Relaxed structures: Al0.875Ga0.125As/In0.3125Ga0.6875As0.6875P0.3125 on GaAs(001)

Each layer is strained to the substrate's lattice, and an alloy is one quasirandom cell.

A superlattice of the two layers (Al21As42Ga19In8P6), relaxed in r2SCAN:
96
Lattice="7.9917 0 0 0 7.9917 0 0 0 34.3902" pbc="T T T"
Al 7.977 0.026 0.747
Al 4.021 7.973 0.705
Ga 4.02 4.018 0.758
Al 7.98 3.984 0.805
As 2.014 0.003 2.126
As 5.986 0.019 2.167
As 2.014 4 2.17
As 5.989 3.986 2.21
Al 2.015 1.992 3.565
Al 5.984 1.992 3.606
Al 2.005 6.007 3.567
Al 5.993 6.007 3.58
As 0.013 1.997 4.986
As 3.989 1.996 5.01
As 0.007 5.998 4.985
As 3.995 6 4.993
Al 0.007 0 6.402
Al 0.006 3.998 6.401
Al 3.994 4.002 6.411
Al 3.994 7.988 6.412
As 1.999 0 7.818
As 5.998 0.004 7.811
As 1.998 3.996 7.826
As 5.998 3.992 7.819
Al 1.998 1.992 9.234
Al 5.996 1.992 9.236
Al 1.997 5.999 9.228
Ga 5.995 5.999 9.231
As 0.002 1.981 10.648
As 3.996 1.978 10.646
As 0.005 6.008 10.644
As 3.992 6.01 10.643
Al 0.001 3.997 12.024
Ga 3.995 3.996 12.03
Al 0.001 7.987 12.086
Al 3.995 7.989 12.092
As 1.992 3.996 13.436
As 5.998 4.001 13.424
As 1.995 7.986 13.522
As 5.996 7.981 13.509
Al 1.991 2.036 14.891
Al 5.996 2.034 14.859
Al 1.998 5.95 14.899
Al 5.99 5.951 14.891
As 4.01 2.097 16.256
As 7.971 2.093 16.28
As 3.998 5.892 16.297
As 7.985 5.888 16.298
In 4.012 0.018 17.786
In 7.965 0 17.807
Ga 4.014 3.973 17.805
Ga 7.965 3.984 17.823
As 2.002 3.921 19.198
As 5.978 3.992 19.296
As 2.002 0.077 19.37
As 5.977 7.983 19.444
Ga 2.001 2.04 20.75
Ga 5.984 2.015 20.778
In 2.041 5.95 20.821
Ga 5.943 5.967 20.789
As 0.011 2.005 22.174
As 3.979 2.003 22.194
P 4.11 5.986 22.265
As 7.874 5.988 22.251
Ga 7.978 0.012 23.628
Ga 4.056 4.028 23.574
Ga 7.931 3.98 23.596
Ga 4.012 7.952 23.613
P 5.992 3.912 24.923
As 1.997 4.091 24.902
P 1.995 7.877 24.942
P 5.995 0.092 24.958
Ga 5.991 2.028 26.318
In 2.002 1.971 26.38
Ga 1.951 5.997 26.41
In 6.029 5.975 26.386
As 4.12 2.082 27.848
As 7.87 2.077 27.851
P 0.086 5.916 27.866
As 3.904 5.922 27.87
Ga 4.014 3.99 29.342
Ga 7.977 4.036 29.303
In 7.957 7.955 29.348
In 4.033 0.019 29.381
As 1.993 3.908 30.713
As 5.999 4.042 30.803
As 1.991 0.102 30.919
As 6 7.957 31.031
Ga 1.988 2.059 32.304
Ga 6.003 2.055 32.275
In 2.039 5.946 32.326
Ga 5.952 5.942 32.38
As 4.004 2.033 33.703
As 7.985 2.038 33.725
P 4.082 5.969 33.814
As 7.911 5.971 33.819
